Relaxed structures from a DFT study of the gas-phase ligand exchange Al(CH3)2Cl + AlCl3 → Al(CH3)Cl2 + Al(CH3)Cl2

They can include metastable forms and fragments. Learned potentials proposed many of the starting structures.

The products' complex (2 Al, 2 C, 4 Cl and 6 H atoms, singlet), relaxed in ωB97X-D3(BJ):
14
pbc="F F F"
Al -0.013 -0.947 1.071
C -1.2 -2.344 1.657
H -1.562 -2.15 2.68
H -0.689 -3.321 1.668
H -2.077 -2.427 0.996
C 1.346 2.221 -1.389
H 2.026 1.993 -0.553
H 1.914 2.12 -2.328
H 1.037 3.276 -1.299
Cl 1.78 -0.433 2.034
Al -0.177 1.047 -1.36
Cl 0.484 -1.125 -1.142
Cl -1.123 1.006 0.714
Cl -1.746 1.084 -2.748

The reactants' complex (2 Al, 2 C, 4 Cl and 6 H atoms, singlet), relaxed in ωB97X-D3(BJ):
14
pbc="F F F"
Al 0.532 -0.09 -0.037
C 1.951 -0.006 1.275
H 1.57 0.286 2.267
H 2.723 0.726 0.983
H 2.452 -0.983 1.383
C 0.554 -0.532 -1.919
H 0.933 -1.554 -2.089
H 1.2 0.157 -2.488
H -0.458 -0.475 -2.352
Cl -0.741 1.851 0.179
Al -2.482 0.527 0.611
Cl -1.227 -1.292 0.908
Cl -3.386 1.083 2.401
Cl -3.619 0.301 -1.121

An intermediate (2 Al, 2 C, 4 Cl and 6 H atoms, singlet), relaxed in ωB97X-D3(BJ):
14
pbc="F F F"
Al -0.131 0.657 0.857
C 1.187 -0.38 1.802
H 0.718 -1.138 2.452
H 1.809 0.264 2.445
H 1.858 -0.901 1.1
C -1.201 -0.473 -0.594
H -1.269 -1.1 0.317
H -1.138 -1.275 -1.356
H -2.168 0.033 -0.729
Cl -1.668 1.726 1.808
Al 0.187 0.371 -1.858
Cl 1.786 -0.948 -2.144
Cl -0.878 1.09 -3.5
Cl 0.909 2.075 -0.6
